Relaxed point defects in AgCuIn2Te2Se2 (C2)

Each is one defect in a periodic cell, named by the atoms that it adds and removes. Nearby atoms may have rearranged, and its site needn't be the most stable one. Unless it was free, the lattice is the bulk crystal's, which may come from another functional.

One interstitial B atom (Ag6BCu6In12Se12Te12, charge +1), loosely relaxed in r2SCAN+rVV10:
49
Lattice="-4.281 6.1016 8.742 -4.281 -6.1016 8.742 8.6203 0 8.6928" pbc="T T T"
In -0.015 0.052 4.465
Cu -2.067 -2.732 6.482
In -2.107 3.335 6.488
Se -0.087 -1.38 6.659
Te -2.09 -4.349 8.482
Te 2.174 1.702 8.565
In -4.2 0.105 8.697
In 4.438 0.065 8.691
Ag -4.233 -6.091 8.81
Te -1.996 1.814 8.828
Ag 0.114 -0.064 8.992
B 0.874 -1.574 10.548
Cu 2.427 -2.629 10.57
Se 4.496 -1.421 10.833
Cu -2.037 3.396 10.849
In -2.653 -3.141 10.883
Se -4.536 -1.35 10.878
In 2.157 3.233 10.9
Se -0.013 4.703 10.892
Se -4.064 4.699 11.02
Se -0.83 -1.064 11.267
Te 2.175 -4.182 12.713
Te 6.459 1.805 12.846
Te -2.21 1.952 12.97
Ag 0.134 -6.016 13.08
Ag -4.192 0.01 13.128
Ag 4.405 -0.045 13.082
Te -2.069 -4.38 13.286
Te -6.33 1.741 13.259
Te 2.312 1.722 13.252
In -0.045 0.349 13.556
In 2.266 -2.839 15.151
Cu 2.262 3.393 15.203
Se 4.271 4.735 15.227
Cu -2.151 -2.791 15.294
Se -0.051 -1.547 15.3
Se 4.514 -1.451 15.284
Se -4.108 -1.409 15.335
In -2.094 3.397 15.331
Se 0.218 4.703 15.263
Te 2.226 1.79 17.219
Te 2.304 -4.298 17.53
Ag 0.278 -0.142 17.499
In -4.14 0.097 17.497
Te -1.837 1.657 17.492
Cu 2.122 -2.737 19.545
In 2.38 3.218 19.597
Se 0.1 -1.471 19.729
In 0.019 0.131 21.808

One interstitial B atom (Ag6BCu6In12Se12Te12, charge -1), loosely relaxed in r2SCAN+rVV10:
49
Lattice="-4.281 6.1016 8.742 -4.281 -6.1016 8.742 8.6203 0 8.6928" pbc="T T T"
Ag -0.187 -0.149 0.45
Ag 4.215 0.043 4.417
In 0.022 0.135 4.559
Cu -2.184 -2.88 6.35
Se -0.18 -1.532 6.63
In -1.96 3.399 6.758
Te 2.168 1.743 8.424
Ag 0.086 -0.049 8.805
In 4.335 0.063 8.751
In -4.279 0.024 8.866
Te -2.036 1.675 8.982
In -1.897 -2.844 10.199
In 2.159 3.194 10.807
Cu 2.238 -2.585 10.911
Se -4.337 -1.507 10.937
Se 4.328 -1.406 10.913
Se -0.02 4.666 10.902
Cu -1.989 3.263 10.981
Se 0.268 -1.291 11.092
Se -4.079 4.519 11.253
Te -2.116 -4.294 12.922
Te 2.008 -4.202 12.859
Te -2.095 1.704 13.022
Te -6.319 1.669 13.054
Te 6.419 1.838 13.111
Ag -4.193 -0.136 13.177
Ag 4.375 -0.034 13.195
In 0.175 0.087 13.229
Te 2.339 1.839 13.232
Cu -1.785 -2.929 15.041
Cu 2.098 3.409 15.182
Se 3.539 5.322 15.17
In 2.291 -2.925 15.337
Se -3.794 -1.616 15.3
Se 0.097 -1.464 15.341
In -2.197 3.227 15.325
Se 0.022 4.66 15.336
Se 4.498 -1.501 15.37
B -7.51 -0.868 15.802
Te -6.632 1.023 16.629
Te 2.192 1.796 17.162
In -4.159 -0.096 17.38
Ag 0.025 0.081 17.501
Te -2.132 1.797 17.717
Te 2.221 -4.302 17.79
In 2.251 3.28 19.503
Se 0.137 -1.49 19.634
Cu 2.222 -2.703 19.812
In -0.065 0.268 21.514

One interstitial B atom (Ag6BCu6In12Se12Te12, charge -3), loosely relaxed in r2SCAN+rVV10:
49
Lattice="-4.281 6.1016 8.742 -4.281 -6.1016 8.742 8.6203 0 8.6928" pbc="T T T"
In 0.088 0.337 4.871
Cu -2.187 -2.972 6.38
Se -0.276 -1.519 6.83
In -2.084 3.54 6.758
B -3.536 5.118 7.445
Te 2.181 1.741 8.376
In 4.42 0.122 8.684
Ag 0.108 0.006 8.985
Te -2.044 1.691 8.974
Ag -3.896 4.835 9.541
In -2.019 -2.75 10.145
In 2.137 3.223 10.738
Cu 2.285 -2.554 10.845
Se 4.384 -1.395 10.811
Se -0.022 4.722 10.826
Se -4.445 -1.41 10.889
Cu -2.011 3.317 10.981
Se 0.266 -1.355 11.172
Se -3.979 4.403 12.003
Te 2.102 -4.19 12.799
Te -2.093 -4.142 12.928
Te -2.008 1.666 13.027
Ag -0.054 -5.957 13.075
Ag 4.444 -0.005 13.093
Te 6.448 1.922 13.106
Ag -4.272 0.002 13.156
Te 2.36 1.863 13.156
In 0.256 0.056 13.273
Se 3.467 5.318 15.032
Cu -1.828 -2.813 15.075
Cu 2.018 3.429 15.118
In 2.336 -2.98 15.326
Se -3.863 -1.525 15.273
Se 4.513 -1.479 15.297
In -2.282 3.288 15.28
Se -0.055 4.707 15.253
Se 0.145 -1.494 15.372
Te -6.833 1.032 16.713
Te 2.084 1.729 17.028
In -4.298 0.036 17.31
Ag -0.067 0.074 17.51
In 4.303 0.074 17.464
Te 2.464 -4.487 17.691
Te -2.179 1.822 17.663
In 2.46 3.456 19.251
Se 0.157 -1.569 19.53
Cu 2.24 -2.835 19.61
In -0.013 0.15 21.491
Te 2.223 1.774 21.609

One interstitial B atom (Ag6BCu6In12Se12Te12, charge -2, atomic moments summing to 0.6 μB), loosely relaxed in r2SCAN+rVV10:
49
Lattice="-4.281 6.1016 8.742 -4.281 -6.1016 8.742 8.6203 0 8.6928" pbc="T T T"
Ag 4.209 0.053 4.387
In 0.036 0.2 4.645
Cu -2.185 -2.937 6.404
Se -0.22 -1.536 6.666
In -2.03 3.487 6.799
Te 2.178 1.717 8.368
In 4.365 0.059 8.728
In -4.292 0.03 8.839
Ag 0.075 -0.036 8.821
Te -2.048 1.673 8.985
Ag -4.396 5.679 9.295
In -1.909 -2.737 10.166
In 2.157 3.167 10.758
Cu 2.282 -2.55 10.886
Se -4.395 -1.483 10.925
Se 4.367 -1.388 10.91
Se -0.013 4.653 10.882
Cu -1.978 3.241 11.007
Se 0.318 -1.249 11.106
Se -4.065 4.456 11.47
Te 2.009 -4.185 12.818
Te -2.107 -4.247 12.886
Te -2.074 1.657 13.039
Te 6.431 1.894 13.13
Ag -4.255 -0.105 13.18
Ag 4.4 0.007 13.19
Te 2.353 1.886 13.227
In 0.233 0.08 13.265
Cu -1.8 -2.889 15.019
Cu 2.119 3.486 15.165
In 2.338 -3.006 15.329
Se -3.816 -1.588 15.312
Se 0.141 -1.507 15.344
Se 4.504 -1.502 15.349
In -2.234 3.232 15.315
Se -0.008 4.66 15.309
B -7.624 -0.868 16.018
Te -6.67 1.069 16.731
Te 2.212 1.85 17.133
In -4.193 -0.051 17.38
Ag 0.051 0.137 17.423
Te -2.128 1.806 17.711
Te 2.341 -4.433 17.773
Se 0.136 -1.539 19.471
In 2.283 3.266 19.529
Cu 2.206 -2.77 19.724
In -0.13 0.154 21.423
Te 2.204 1.638 21.757
Se -0.736 -0.71 23.815

One interstitial B atom (Ag6BCu6In12Se12Te12, atomic moments summing to 0.6 μB), loosely relaxed in r2SCAN+rVV10:
49
Lattice="-4.281 6.1016 8.742 -4.281 -6.1016 8.742 8.6203 0 8.6928" pbc="T T T"
Ag -0.167 -0.097 0.444
In -0.088 0.113 4.563
Cu -2.161 -2.884 6.364
Se -0.166 -1.549 6.627
In -1.948 3.487 6.781
Te 2.167 1.695 8.451
In 4.363 0.047 8.732
Ag 0.057 -0.06 8.8
In -4.229 0.062 8.78
Te -2.015 1.721 8.963
In -2.114 -3.003 10.589
In 2.196 3.184 10.809
Cu 2.23 -2.593 10.886
Se -4.326 -1.456 10.901
Se 4.315 -1.399 10.911
Se -0.002 4.637 10.871
Se 0.126 -1.454 10.995
Cu -2.021 3.301 10.967
Se -4.116 4.549 11.235
Te 2.014 -4.195 12.848
Te -2.121 1.717 12.977
Te -2.094 -4.408 13.107
In 0.091 0.033 13.12
Te -6.328 1.664 13.066
Te 6.4 1.919 13.124
Ag 0.026 6.07 13.115
Ag -4.209 -0.112 13.179
Ag 4.393 0.001 13.178
Te 2.283 1.773 13.207
Cu -1.781 -2.905 15.146
Cu 2.146 3.395 15.153
Se 3.563 5.349 15.183
In 2.299 -2.911 15.312
Se -3.778 -1.583 15.29
Se 4.518 -1.498 15.331
Se 0.102 -1.45 15.287
In -2.163 3.222 15.298
Se 0.063 4.642 15.324
B -7.498 -0.774 15.874
Te -6.566 1.127 16.739
Te 2.205 1.791 17.146
In -4.097 -0.089 17.388
Ag 0.04 0.065 17.46
Te -2.094 1.804 17.694
Te 2.221 -4.28 17.761
In 2.23 3.26 19.499
Se 0.157 -1.478 19.613
Cu 2.249 -2.698 19.78
In -0.07 0.266 21.506

One interstitial Na atom (Ag6Cu6In12NaSe12Te12, charge -1), relaxed in r2SCAN+rVV10:
49
Lattice="-4.281 6.1016 8.742 -4.281 -6.1016 8.742 8.6203 0 8.6928" pbc="T T T"
In -0.164 -0.055 4.436
In -2.304 3.209 6.537
Cu -1.905 -2.999 6.626
Se 0.067 -1.555 6.569
Te -2.235 -4.5 8.622
Te 2.118 1.64 8.599
Ag -0.075 -0.069 8.74
Ag 8.388 -0.035 8.759
In -4.09 0.092 8.761
In 4.471 0.033 8.964
Te -1.999 1.896 8.969
In -2.142 -2.908 10.905
Cu 2.124 -2.817 10.891
Se -4.319 -1.43 10.886
In 2.182 3.183 10.925
Se -0.008 4.662 10.877
Se 0.087 -1.501 10.957
Se 4.225 -1.548 10.997
Cu -2.119 3.478 10.951
Se -4.26 4.61 10.988
Te 6.424 1.828 12.809
Te -2.181 1.842 12.896
Te 2.181 -4.215 13.019
Ag -4.203 -0.023 13.116
In -0.134 -0.019 13.136
Te -2.197 -4.49 13.22
Ag 4.32 0.017 13.151
Te -6.392 1.629 13.295
Te 2.132 1.663 13.277
Na 0.143 -4.126 15.23
Cu -2.521 -2.903 15.227
In 2.467 -1.857 15.154
Se -0.62 -1.425 15.232
Se -4.386 -1.456 15.315
Se 5.233 -1.169 15.317
In -1.947 3.256 15.288
Cu 2.121 3.294 15.286
Se 4.127 4.643 15.25
Se 0.208 4.768 15.382
Te 2.174 1.63 17.263
Te 2.208 -4.183 17.43
Ag 0.049 -0.141 17.43
In -4.219 0.045 17.46
Te -2.009 1.73 17.628
Cu 2.242 -2.734 19.512
In 2.178 3.111 19.637
Se 0.137 -1.503 19.696
Ag -4.153 0.028 21.758
In -0.078 0.038 21.827

One interstitial Na atom (Ag6Cu6In12NaSe12Te12, atomic moments summing to 0.7 μB), relaxed in r2SCAN+rVV10:
49
Lattice="-4.281 6.1016 8.742 -4.281 -6.1016 8.742 8.6203 0 8.6928" pbc="T T T"
In -0.097 0.03 4.395
Cu -1.965 -2.797 6.615
Se 0.009 -1.433 6.557
In -2.186 3.249 6.555
Te -2.216 -4.378 8.598
Te 2.12 1.717 8.626
Ag 8.49 0.026 8.742
Ag -0.034 -0.018 8.78
In -4.219 0.159 8.808
Te -2.035 1.845 8.949
In 4.332 -0.068 9.051
Se -0.049 4.624 10.832
In -2.122 -2.805 10.889
Se -4.354 -1.405 10.903
In 2.212 3.263 10.943
Cu 2.127 -2.826 10.952
Se 0.14 -1.454 10.979
Cu -2.149 3.411 10.951
Se -4.214 4.655 10.982
Se 4.203 -1.585 11.139
Te 6.424 1.834 12.846
Te -2.208 1.791 12.918
Te 2.091 -4.387 12.972
Ag -0.09 6.029 12.981
Ag -4.272 -0.032 13.149
In -0.046 0.06 13.126
Te -2.183 -4.343 13.227
Ag 4.295 0.112 13.167
Te -6.379 1.715 13.348
Te 2.153 1.783 13.309
In 2.497 -2.51 15.228
Se -0.141 -1.472 15.233
Na 0.089 -4.427 15.266
Cu -2.243 -2.761 15.303
Se 4.845 -1.239 15.349
In -2.051 3.259 15.28
Cu 2.142 3.415 15.305
Se 4.214 4.672 15.267
Se -4.224 -1.445 15.353
Se 0.131 4.75 15.406
Te 2.122 1.757 17.283
Ag 0.015 -0.049 17.447
In -4.257 0.087 17.477
Te 2.149 -4.291 17.557
Te -2.049 1.768 17.637
Cu 2.225 -2.712 19.556
Se 0.169 -1.436 19.69
In 2.205 3.175 19.682
In 0.011 0.051 21.851

One interstitial Na atom (Ag16Cu16In32NaSe32Te32, charge +1), relaxed in r2SCAN+rVV10:
129
Lattice="-17.2017 0 0.0655 8.6203 12.2032 8.6928 -8.6203 12.2032 -8.6928" pbc="T T T"
In -12.898 12.31 -8.595
In -10.75 9.326 -6.495
Cu -15.065 9.448 -6.495
Cu -6.463 9.451 -6.504
Se -13.006 10.737 -6.511
Se -8.512 10.748 -6.459
Se -21.62 10.757 -6.478
In -19.366 9.375 -6.432
Se -17.114 10.753 -6.434
Te -6.521 7.847 -4.512
Te -15.105 7.855 -4.489
Te -19.423 13.953 -4.471
Te -10.816 13.958 -4.491
In -12.906 6.159 -4.3
In -4.322 6.154 -4.334
Ag -12.919 12.164 -4.295
Ag -4.342 12.187 -4.327
In -17.217 12.266 -4.284
In -8.608 12.261 -4.317
Ag -17.236 18.252 -4.281
Ag -17.212 6.103 -4.221
Te -19.325 7.856 -4.103
Te -10.708 7.858 -4.128
Te -15.013 13.954 -4.119
Te -6.428 13.987 -4.123
In -2.151 3.229 -2.165
Se -12.988 4.646 -2.159
Se -4.395 4.641 -2.191
In -6.456 9.333 -2.156
Cu -2.159 9.463 -2.172
Se -8.697 10.755 -2.173
In -2.152 15.425 -2.171
Se -13.009 16.844 -2.154
Se -4.398 16.853 -2.185
Na -8.59 19.906 -2.218
In -10.746 3.227 -2.137
Cu -6.449 3.348 -2.15
Cu -15.035 3.352 -2.109
Se -17.098 4.63 -2.065
Se -8.501 4.638 -2.104
In -15.05 9.343 -2.13
Cu -10.748 9.458 -2.132
Se -17.302 10.747 -2.147
Se -12.801 10.75 -2.085
Se -4.214 10.753 -2.129
In -10.756 15.441 -2.136
Cu -15.061 15.546 -2.116
Cu -6.491 15.617 -2.144
Se -17.111 16.844 -2.071
Se -8.539 16.943 -2.078
Te -6.514 1.729 -0.166
Te -2.218 7.839 -0.191
Te -6.52 13.98 -0.165
Te -2.206 20.041 -0.158
Te -15.09 1.74 -0.121
Te -10.801 7.85 -0.142
Te -15.108 13.947 -0.119
Te -10.822 20.017 -0.068
Ag -4.325 6.057 0.028
In -17.195 6.176 0.046
In -8.6 6.155 0.036
Ag -8.608 12.17 0.045
Ag -0.016 12.166 0.006
In -4.318 12.28 -0.002
Ag -4.334 18.281 0.032
In -0.004 18.346 0.013
Ag -8.615 24.335 0.022
Ag 0.013 24.359 0.026
In -12.888 0.056 0.07
Ag -12.905 6.066 0.057
In -12.901 12.263 0.056
Ag -12.953 18.233 0.075
Te -10.684 1.745 0.223
Te -2.065 1.764 0.205
Te -14.995 7.862 0.236
Te -6.404 7.857 0.206
Te -10.701 13.966 0.226
Te -2.108 13.957 0.198
Te -6.434 20.073 0.177
In -8.629 18.25 0.273
Te -15.012 20.054 0.256
Se -0.077 4.588 2.073
In -2.146 9.386 2.114
Se -4.4 10.767 2.148
In -15.007 3.204 2.241
In -6.468 3.208 2.199
Cu -10.738 3.346 2.223
Cu -2.161 3.343 2.204
Se -8.691 4.648 2.183
Se -4.217 4.624 2.227
In -10.735 9.326 2.217
Cu -15.039 9.446 2.242
Cu -6.444 9.457 2.2
Se -12.985 10.741 2.194
Se 0.114 10.746 2.216
In -6.371 15.373 2.235
In 2.152 15.417 2.181
Cu -2.138 15.555 2.197
Se -0.083 16.844 2.161
Se -4.184 16.859 2.239
Se -12.787 4.648 2.265
Se -8.494 10.749 2.253
Cu -10.769 15.519 2.251
Se -8.672 16.75 2.339
Se -12.803 16.833 2.289
Ag -0.089 6.045 4.165
Te -6.52 7.854 4.196
Te 2.132 7.866 4.199
Te -10.781 13.934 4.247
Te -2.195 13.949 4.193
In -12.873 6.131 4.422
In -4.375 6.101 4.375
Ag -4.28 12.148 4.386
Ag -12.904 12.181 4.386
In -8.576 12.245 4.402
In 0 12.252 4.361
Ag -0.003 18.261 4.381
Te -2.206 7.871 4.47
Te 2.2 13.943 4.549
Te -10.699 7.861 4.59
Te -6.374 13.931 4.607
In 2.42 9.486 6.517
Se -0.022 10.692 6.497
In -6.415 9.299 6.574
Cu -10.644 9.429 6.608
Cu -2.196 9.432 6.569
Se -8.629 10.75 6.557
Se -4.189 10.75 6.614
Se 4.595 10.855 6.589

One interstitial Cl atom (Ag6ClCu6In12Se12Te12, charge -1), relaxed in r2SCAN+rVV10:
49
Lattice="-4.281 6.1016 8.742 -4.281 -6.1016 8.742 8.6203 0 8.6928" pbc="T T T"
Ag -0.042 0.019 0.094
In 0.044 0.016 4.298
Ag 4.285 0.01 4.344
Se -0.028 -1.502 6.407
Cu -2.032 -2.828 6.525
In -2.155 3.159 6.493
Te -2.129 -4.441 8.515
Te 2.105 1.487 8.504
Ag -0.081 -0.155 8.661
In -4.264 -0.034 8.714
In 4.369 -0.04 8.689
Te -2.085 1.687 8.868
In 2.196 3.252 10.747
In -2.035 -2.964 10.869
Se -4.256 -1.514 10.866
Se 0.155 -1.485 10.897
Se 4.38 -1.436 10.905
Cu -2.098 3.258 10.909
Se -4.135 4.564 10.934
Se -0.122 4.602 10.931
Cu 2.297 -2.604 10.997
Te 2.214 -4.436 12.817
Te 6.448 1.668 12.829
Te -2.167 1.672 12.916
In 0.071 0.032 13.002
Ag -4.283 -0.124 13.111
Te 2.241 1.743 13.13
Ag 4.3 -0.031 13.175
Te -2.078 -4.346 13.279
Te -6.327 1.692 13.266
In 2.264 -2.909 15.128
Se 0.133 -1.483 15.054
In -2.024 3.267 15.188
Cu 2.234 3.254 15.182
Se 0.25 4.613 15.248
Se -4.219 -1.575 15.271
Se 4.544 -1.551 15.274
Cu -2.016 -2.784 15.36
Se 4.247 4.578 15.36
Te 2.147 1.658 17.197
Cl -1.79 -1.278 17.404
Te 2.208 -4.33 17.539
In -4.157 -0.038 17.47
Te -2.202 2.06 17.638
Ag -0.009 0.483 18.296
Cu 2.344 -2.803 19.607
In 2.247 3.147 19.575
Se 0.298 -1.566 19.928
In 0.1 -0.02 21.979

One interstitial Cl atom (Ag6ClCu6In12Se12Te12, charge +1), loosely relaxed in r2SCAN+rVV10:
49
Lattice="-4.281 6.1016 8.742 -4.281 -6.1016 8.742 8.6203 0 8.6928" pbc="T T T"
In 0.026 0.084 4.303
Ag 4.228 -0.019 4.478
In -2.12 3.294 6.436
Se -0.092 -1.427 6.463
Cu -2.143 -2.68 6.601
Te 2.082 1.737 8.537
In 4.117 -0.158 8.627
Te -2.234 -4.155 8.704
Te -2.047 1.744 8.725
Ag -4.209 -6.067 8.828
Ag 0.001 -0.073 8.753
Cu -2.098 3.29 10.77
Cu 2.361 -2.873 10.91
Se 0.423 -1.47 10.926
Se 4.296 -1.483 10.874
In 2.08 3.214 10.892
Se -4.109 4.605 10.956
Se -0.135 4.638 10.997
In -1.928 -2.637 11.066
Se -3.458 -0.437 11.477
Te -2.026 1.586 12.704
Te 6.453 1.787 12.798
Te 2.113 -4.445 12.888
In 0.256 -0.041 13.097
Ag 4.364 0.01 13.054
Te -2.085 -4.291 13.297
Te -6.449 1.825 13.33
Te 2.295 1.794 13.275
Ag -4.351 0.289 13.863
In 2.227 -2.925 15.222
Se 0.007 -1.489 15.243
Se 4.419 -1.44 15.22
In -2.287 3.085 15.228
Se 0.022 4.434 15.241
Cu -2.056 -2.732 15.31
Cu 2.226 3.371 15.283
Se 4.269 4.685 15.281
Se -4.125 -1.498 15.609
In 4.308 0.146 17.323
Te 2.073 1.761 17.279
Te 2.08 -4.644 17.424
Ag -0.023 -0.048 17.439
Te -2.115 1.69 17.619
In -4.415 0.123 17.666
Cl 3.603 -2.037 18.668
Cu 1.691 -3.078 19.378
In 2.258 3.244 19.619
Se 0.006 -1.454 19.654
In 0.048 0.011 21.839

One interstitial Cl atom (Ag6ClCu6In12Se12Te12, atomic moments summing to 0.8 μB), relaxed in r2SCAN+rVV10:
49
Lattice="-4.281 6.1016 8.742 -4.281 -6.1016 8.742 8.6203 0 8.6928" pbc="T T T"
Ag -0.042 0.016 0.085
Ag 4.279 -0.004 4.366
In 0.055 0.053 4.35
Se -0.015 -1.527 6.414
In -2.196 3.144 6.494
Cu -2.034 -2.828 6.561
Te -2.148 -4.408 8.572
Ag -0.167 -0.179 8.643
Te 2.062 1.443 8.567
In 4.39 -0.021 8.677
Te -2.112 1.712 8.883
In 2.199 3.227 10.801
In -2.033 -2.91 10.917
Se -4.271 -1.507 10.877
Se 0.187 -1.484 10.877
Se 4.36 -1.446 10.876
Cu -2.092 3.293 10.917
Se -0.099 4.613 10.935
Cu 2.299 -2.653 10.957
Se -4.109 4.619 10.964
Te 2.206 -4.446 12.801
Te 6.441 1.66 12.832
Te -2.146 1.669 12.898
In 0.108 0.051 12.979
Ag -4.279 -0.081 13.091
Ag 4.307 -0.073 13.14
Te 2.285 1.747 13.182
Te -2.039 -4.307 13.349
Te -6.337 1.702 13.292
Se 0.181 -1.478 15.033
In 2.308 -2.931 15.118
In -2.013 3.249 15.178
Cu 2.25 3.269 15.228
Se -4.283 -1.539 15.252
Se 4.552 -1.536 15.28
Se 0.248 4.604 15.26
Se 4.242 4.611 15.332
Cu -2.045 -2.756 15.459
Cl -1.814 -1.351 17.307
Te 2.153 1.706 17.26
In 4.343 -0.032 17.416
Te 2.22 -4.325 17.537
In -4.223 -0.035 17.469
Te -2.181 1.987 17.623
Ag -0.009 0.326 18.022
Cu 2.342 -2.813 19.616
In 2.275 3.201 19.634
Se 0.296 -1.565 19.847
In 0.101 -0.023 21.917

One interstitial O atom (Ag6Cu6In12OSe12Te12, charge -2), loosely relaxed in r2SCAN+rVV10:
49
Lattice="-4.281 6.1016 8.742 -4.281 -6.1016 8.742 8.6203 0 8.6928" pbc="T T T"
In -0.074 0.118 4.391
Cu -2.136 -2.648 6.452
Se -0.049 -1.433 6.498
In -2.081 3.521 6.9
Te -2.171 -4.119 8.533
Te 2.121 1.737 8.524
In 4.313 0.033 8.749
O -2.069 4.699 8.689
Ag 0.095 -0.155 8.805
Te -2.085 1.484 8.892
Cu -2.097 3.592 10.411
Cu 2.186 -2.844 10.839
In -2.13 -2.788 10.927
Se 4.194 -1.488 10.891
In 2.237 3.223 10.894
Se -4.43 -1.476 10.956
Se -4.263 4.67 11.026
Se 0.091 4.659 10.981
Se 0.174 -1.495 11.052
Te -2.092 1.96 12.707
Te 2.13 -4.39 12.892
Ag 4.388 0.017 13.053
Ag -4.126 0.143 13.065
In -0.057 0.09 13.124
Te 6.418 1.873 13.141
Te -2.048 -4.408 13.203
Te 2.225 1.691 13.234
Ag 0.052 6.019 13.231
Te -6.398 1.714 13.292
Se 4.123 4.624 15.118
Cu -2.012 -2.805 15.208
Se 4.373 -1.464 15.244
Se -3.974 -1.421 15.164
In -2.185 3.115 15.245
Cu 2.116 3.299 15.214
In 2.195 -2.944 15.282
Se 0.001 -1.465 15.259
Se 0.067 4.563 15.394
Te 2.12 1.742 17.276
In -4.598 -0.164 17.425
Ag -8.357 -0.065 17.431
Ag -0.08 0.046 17.462
In 4.267 -0.045 17.451
Te 2.314 -4.47 17.643
Te -2.278 1.646 17.602
Se 0.22 -1.507 19.596
In 2.171 3.233 19.646
Cu 2.206 -2.906 19.691
In 0.033 -0.013 21.751

One interstitial O atom (Ag6Cu6In12OSe12Te12), loosely relaxed in r2SCAN+rVV10:
49
Lattice="-4.281 6.1016 8.742 -4.281 -6.1016 8.742 8.6203 0 8.6928" pbc="T T T"
In 0.001 0.066 4.315
In -2.097 3.249 6.536
Cu -1.995 -2.637 6.563
Se 0.046 -1.336 6.551
Te 2.125 1.599 8.173
Te -2.182 -4.373 8.443
In 4.315 -0.067 8.525
Ag 0.009 0.005 8.889
Te -2.084 1.76 8.89
O 3.045 2.764 9.426
In -2.094 -2.846 10.761
Se 4.276 -1.444 10.78
Se -0.056 4.638 10.819
Cu 2.248 -2.75 10.904
Se -4.322 -1.441 10.859
Cu -2.121 3.35 10.902
Se -4.153 4.656 10.921
Se 0.174 -1.489 10.998
In 2.274 3.508 11.166
Te 2.156 -4.326 12.929
Te -2.186 1.738 12.886
Te 6.419 1.755 12.882
Te -2.036 -4.403 13.047
Ag 4.357 -0.1 13.056
Ag -4.32 -0.039 13.099
In 0.004 0.048 13.126
Ag 0.076 6.051 13.065
Te 2.266 1.679 13.229
Te -6.285 1.872 13.295
Cu -2.086 -2.819 15.023
In -2.071 3.222 15.236
Cu 2.336 3.272 15.238
Se 0.253 4.505 15.167
In 2.182 -2.848 15.289
Se -4.107 -1.491 15.28
Se -0.086 -1.471 15.262
Se 4.475 -1.474 15.298
Se 4.297 4.677 15.288
Te 2.117 1.715 17.251
In -4.243 0.047 17.415
In 4.334 0.072 17.412
Ag 4.206 -6.003 17.478
Ag -0.021 -0.069 17.52
Te -2.065 1.767 17.622
Te 2.09 -4.3 17.653
In 2.22 3.24 19.566
Cu 2.237 -2.694 19.675
Se 0.277 -1.282 19.844
In 0.138 0.192 21.969

One interstitial O atom (Ag6Cu6In12OSe12Te12, charge +2), relaxed in r2SCAN+rVV10:
49
Lattice="-4.281 6.1016 8.742 -4.281 -6.1016 8.742 8.6203 0 8.6928" pbc="T T T"
In -0.004 0.024 4.33
Cu -2.075 -2.743 6.508
Se -0.047 -1.459 6.49
In -2.086 3.262 6.524
Te -2.159 -4.312 8.537
Te 2.093 1.72 8.531
Ag -0.021 -0.064 8.715
In 4.296 0.042 8.666
Ag -4.282 -6.06 8.77
Te -2.035 1.785 8.884
Se -4.162 -1.761 10.347
Se 4.31 -1.471 10.811
Cu 2.307 -2.761 10.924
In 2.125 3.217 10.877
Cu -2.075 3.329 10.923
Se -4.099 4.64 10.924
Se -0.083 4.67 10.901
In -1.806 -2.942 10.959
Se 0.3 -1.411 10.952
O -5.254 -1.42 11.711
Te 2.153 -4.345 12.934
Te 6.37 1.649 12.931
Te -2.207 1.676 12.88
Ag 4.207 -0.076 13.004
Ag 0.025 -6.086 13.104
In 0.057 0.071 13.116
Te -6.419 1.77 13.247
Te -2.084 -4.356 13.314
Ag -4.347 0.031 13.263
Te 2.233 1.798 13.261
Se -0.011 -1.45 15.245
Se 4.482 -1.474 15.202
In -2.099 3.205 15.223
Se 4.294 4.682 15.247
In 2.213 -2.873 15.309
Cu -2.018 -2.758 15.315
Se -4.087 -1.499 15.344
Cu 2.235 3.408 15.276
Se 0.147 4.632 15.271
In 4.367 0.193 17.227
Te 2.106 1.757 17.229
Ag -0.022 0.017 17.423
In -4.27 0.03 17.464
Te -2.088 1.787 17.624
Te 2.204 -4.347 17.681
Se 0.047 -1.434 19.613
In 2.271 3.244 19.58
Cu 2.039 -2.779 19.759
In 0.034 0.012 21.792

One interstitial O atom (Ag6Cu6In12OSe12Te12, charge -1, atomic moments summing to 0.8 μB), loosely relaxed in r2SCAN+rVV10:
49
Lattice="-4.281 6.1016 8.742 -4.281 -6.1016 8.742 8.6203 0 8.6928" pbc="T T T"
In -0.096 0.129 4.388
Ag 4.318 -0.038 4.514
Cu -2.16 -2.643 6.436
Se -0.074 -1.433 6.489
In -2.102 3.499 6.913
Te -2.169 -4.128 8.513
Te 2.161 1.749 8.506
Ag 0.19 -0.176 8.784
In 4.339 0.03 8.752
O -2.119 4.662 8.789
Te -2.025 1.451 8.875
Cu -2.008 3.538 10.434
Cu 2.19 -2.848 10.796
In -2.145 -2.825 10.932
Se -4.424 -1.485 10.946
Se 4.193 -1.483 10.891
In 2.249 3.2 10.885
Se 0.158 -1.52 11.021
Se -4.267 4.68 11.029
Se 0.107 4.684 11.001
Te -2.142 1.929 12.707
Te 2.133 -4.378 12.872
Ag 4.393 0.009 13.064
Ag -4.182 0.096 13.063
In -0.027 0.096 13.07
Te 6.404 1.882 13.126
Te -2.073 -4.396 13.228
Te 2.234 1.704 13.241
Te -6.402 1.719 13.293
Se 4.13 4.619 15.138
Cu -2.033 -2.765 15.212
Se -4.025 -1.42 15.203
Se -0.019 -1.431 15.233
In -2.186 3.163 15.238
Cu 2.118 3.291 15.239
In 2.179 -2.924 15.267
Se 4.368 -1.447 15.267
Se 0.079 4.568 15.389
Te 2.115 1.745 17.291
In -4.609 -0.152 17.447
Ag -8.332 -0.057 17.406
Ag -0.069 0.031 17.474
In 4.259 -0.022 17.47
Te 2.33 -4.465 17.627
Te -2.267 1.636 17.561
Se 0.212 -1.511 19.605
Cu 2.208 -2.902 19.678
In 2.166 3.242 19.656
In 0.039 -0.007 21.758
